Relaxed structures: P63/mmc Mo2GaC(0001) on Fm-3m Cu(111)

3 cells of Mo2GaC(0001) on 4 of Cu(111), with [01-10] along [10-1]; the film is strained by −4.3% and −4.3% in the plane and +6.2% along its normal. The learned potential PET-MAD placed the film on the substrate, for up to three pairs of terminations. DFT then relaxed up to 6 Å on each side of the interface, with the rest of the substrate held and the rest of the film rigid, and the same atoms of each slab alone.

The interface (6 C, 24 Cu, 6 Ga and 12 Mo atoms), relaxed in r2SCAN+rVV10:
48
Lattice="5.0479 0 0 -2.5239 4.3716 0 0 0 38.4" pbc="T T F"
Cu 1.262 0.724 7.17
Cu 3.787 0.724 7.17
Cu 0.001 2.909 7.17
Cu 2.525 2.909 7.17
Cu 0 1.452 9.197
Cu 2.524 1.452 9.197
Cu -1.262 3.638 9.197
Cu 1.262 3.638 9.197
Cu 0.005 0.002 11.23
Cu 2.529 0.002 11.23
Cu -1.257 2.188 11.23
Cu 1.267 2.188 11.23
Cu 1.272 0.713 13.284
Cu 3.79 0.721 13.277
Cu 0.018 2.898 13.272
Cu 2.538 2.904 13.281
Cu -0.001 1.416 15.334
Cu -1.208 3.591 15.335
Cu 1.286 3.637 15.325
Cu 2.518 1.445 15.354
Cu 2.564 0.033 17.424
Cu 1.129 2.236 17.359
Cu -2.392 4.267 17.359
Cu 3.747 2.084 17.462
Mo 4.394 0.411 19.68
Mo 1.953 1.819 19.683
Mo -0.622 3.285 19.685
C 1.065 0.391 20.894
C 1.078 3.3 20.894
C 3.599 1.852 20.952
Mo 2.757 0.393 22.196
Mo 0.244 1.854 22.175
Mo 2.755 3.318 22.175
Ga 4.439 0.391 24.341
Ga 1.915 1.848 24.341
Ga -0.609 3.305 24.341
Mo 2.751 0.391 26.511
Mo 0.227 1.848 26.511
Mo 2.751 3.305 26.511
C 1.07 0.395 27.806
C 3.594 1.852 27.806
C 1.07 3.309 27.806
Mo 4.442 0.397 29.073
Mo 1.918 1.854 29.073
Mo -0.606 3.312 29.073
Ga 2.762 0.398 31.22
Ga 0.238 1.855 31.22
Ga 2.762 3.313 31.22

The strained slab of P63/mmc Mo2GaC(0001) alone (6 C, 6 Ga and 12 Mo atoms), relaxed in r2SCAN+rVV10:
24
Lattice="5.0479 0 0 -2.5239 4.3716 0 0 0 25.6" pbc="T T F"
Mo 4.413 0.346 7.059
Mo 1.889 1.803 7.059
Mo -0.635 3.261 7.059
C 1.056 0.36 8.275
C 3.58 1.817 8.275
C 1.055 3.274 8.275
Mo 2.741 0.365 9.564
Mo 0.217 1.822 9.564
Mo 2.741 3.279 9.564
Ga 4.42 0.355 11.723
Ga 1.896 1.813 11.723
Ga -0.628 3.27 11.723
Mo 2.732 0.356 13.892
Mo 0.208 1.813 13.892
Mo 2.732 3.27 13.892
C 1.05 0.36 15.188
C 3.574 1.817 15.188
C 1.05 3.274 15.188
Mo 4.423 0.362 16.454
Mo 1.899 1.819 16.454
Mo -0.625 3.276 16.454
Ga 2.743 0.363 18.602
Ga 0.219 1.82 18.602
Ga 2.743 3.278 18.602

The interface (6 C, 24 Cu, 6 Ga and 12 Mo atoms), relaxed in r2SCAN+rVV10:
48
Lattice="5.0479 0 0 -2.5239 4.3716 0 0 0 38.4" pbc="T T F"
Cu 1.262 0.724 7.227
Cu 3.787 0.724 7.227
Cu 0.001 2.909 7.227
Cu 2.525 2.909 7.227
Cu 0 1.452 9.255
Cu 2.524 1.452 9.255
Cu -1.262 3.638 9.255
Cu 1.262 3.638 9.255
Cu 0.005 0.002 11.287
Cu 2.529 0.002 11.287
Cu -1.257 2.188 11.287
Cu 1.267 2.188 11.287
Cu 1.278 0.723 13.328
Cu 3.796 0.731 13.334
Cu 0.019 2.919 13.33
Cu 2.537 2.914 13.346
Cu 2.53 1.439 15.399
Cu 0.026 1.463 15.351
Cu -1.226 3.631 15.39
Cu 1.288 3.66 15.402
Cu 0.07 0.018 17.404
Cu 1.268 2.228 17.429
Cu 3.781 2.151 17.392
Cu 0.024 4.361 17.616
Ga 1.742 1.342 19.623
Ga -0.77 2.878 19.618
Ga 1.677 4.28 19.62
Mo 0.045 1.389 21.77
Mo 2.572 2.846 21.77
Mo 0.046 4.306 21.804
C 3.411 1.389 23.059
C 0.887 2.834 23.059
C -1.647 4.298 23.06
Mo 1.725 1.384 24.338
Mo -0.799 2.842 24.338
Mo 1.724 4.298 24.337
Ga 0.042 1.382 26.49
Ga 2.566 2.84 26.49
Ga 0.042 4.297 26.49
Mo 1.725 1.388 28.645
Mo -0.799 2.845 28.645
Mo 1.725 4.302 28.645
C 3.402 1.387 29.953
C 0.878 2.844 29.953
C -1.646 4.301 29.953
Mo 0.038 1.385 31.216
Mo 2.562 2.842 31.216
Mo 0.038 4.299 31.216

The strained slab of P63/mmc Mo2GaC(0001) alone (6 C, 6 Ga and 12 Mo atoms), relaxed in r2SCAN+rVV10:
24
Lattice="5.0479 0 0 -2.5239 4.3716 0 0 0 25.6" pbc="T T F"
Ga 1.729 1.398 7.061
Ga -0.801 2.852 7.063
Ga 1.722 4.317 7.059
Mo 0.046 1.394 9.289
Mo 2.563 2.856 9.288
Mo 0.045 4.315 9.288
C 3.407 1.396 10.563
C 0.884 2.853 10.563
C -1.641 4.311 10.563
Mo 1.727 1.399 11.841
Mo -0.797 2.857 11.838
Mo 1.726 4.314 11.841
Ga 0.043 1.395 13.993
Ga 2.567 2.852 13.993
Ga 0.043 4.309 13.993
Mo 1.726 1.4 16.148
Mo -0.798 2.857 16.148
Mo 1.726 4.315 16.148
C 3.403 1.399 17.456
C 0.879 2.856 17.456
C -1.645 4.313 17.456
Mo 0.039 1.397 18.719
Mo 2.563 2.854 18.719
Mo 0.039 4.312 18.719
